Relaxed structures: In0.3125Al0.6875N/In0.1875Al0.8125N on GaN(0001)

Each layer is strained to the substrate's lattice, and an alloy is one quasirandom cell.

A superlattice of the two layers (Al37In11N48), relaxed in r2SCAN:
96
Lattice="6.364 0 0 -3.182 5.5114 0 0 0 31.2399" pbc="T T T"
N 0.134 1.912 0.676
N 3.062 1.901 0.673
N 1.59 4.441 0.695
N -1.584 4.582 0.756
Al 1.611 0.915 1.324
Al 0.014 3.68 1.345
Al 3.172 3.657 1.347
In 4.773 0.912 1.359
N 1.719 0.841 3.22
N 0.006 3.806 3.246
N 3.178 3.662 3.304
N 4.651 0.837 3.466
Al -1.584 4.593 3.9
In 0.036 1.837 3.996
Al 3.161 1.825 3.952
Al 1.583 4.569 3.967
N -1.605 4.591 5.841
N 3.153 1.827 5.86
N 1.583 4.571 5.891
N -0.009 1.814 6.116
Al 1.611 0.899 6.533
Al 4.722 0.905 6.52
Al 3.178 3.649 6.464
Al -0.02 3.686 6.495
N -0.027 3.709 8.328
N 1.721 0.96 8.412
N 4.627 0.979 8.431
N 3.191 3.527 8.355
Al 3.159 1.851 9.129
In 0.006 1.844 9.19
In 1.604 4.567 9.221
In -1.619 4.583 9.28
N 3.053 1.936 11.104
N 0.131 1.926 11.371
N 1.603 4.45 11.366
N -1.598 4.591 11.451
Al 1.629 0.947 11.918
In 4.731 0.948 11.944
Al 3.172 3.649 11.979
Al 0.016 3.692 11.986
N 1.746 0.874 13.818
N 0.018 3.813 13.865
N 3.19 3.662 13.957
N 4.672 0.865 14.056
Al -1.547 4.623 14.502
Al 3.181 1.817 14.589
In 0.054 1.851 14.625
Al 1.571 4.598 14.57
N -1.46 4.682 16.429
N 3.164 1.698 16.486
N 1.462 4.656 16.472
N 0.001 1.84 16.769
Al 1.616 0.904 17.204
Al 4.736 0.902 17.179
Al -0.006 3.713 17.184
In 3.194 3.687 17.158
N 1.605 0.909 19.12
N 4.75 0.912 19.107
N -0.009 3.7 19.097
N 3.18 3.677 19.286
Al -0.006 1.846 19.67
Al 1.572 4.6 19.74
Al 3.18 1.829 19.761
Al -1.581 4.598 19.752
N -0.003 1.853 21.595
N -1.584 4.591 21.629
N 1.58 4.592 21.62
N 3.181 1.844 21.659
Al 1.58 0.911 22.187
Al 4.78 0.909 22.186
Al 0 3.691 22.219
Al 3.179 3.703 22.224
N 1.575 0.784 24.039
N 4.792 0.781 24.039
N 0.003 3.803 24.121
N 3.182 3.819 24.161
In 3.185 1.818 24.839
Al -1.569 4.614 24.771
Al 1.573 4.614 24.779
In 0 1.839 24.891
N -1.452 4.681 26.705
N 1.466 4.683 26.72
N 3.19 1.692 26.976
N 0.004 1.837 27.05
Al 1.608 0.886 27.526
Al 4.769 0.891 27.546
Al 0.003 3.719 27.463
In 3.193 3.725 27.469
N 1.597 0.884 29.432
N 0 3.696 29.395
N 4.781 0.894 29.472
N 3.198 3.681 29.589
Al 0.027 1.847 30.002
Al 3.168 1.828 30.04
Al -1.574 4.589 30.089
Al 1.587 4.566 30.069
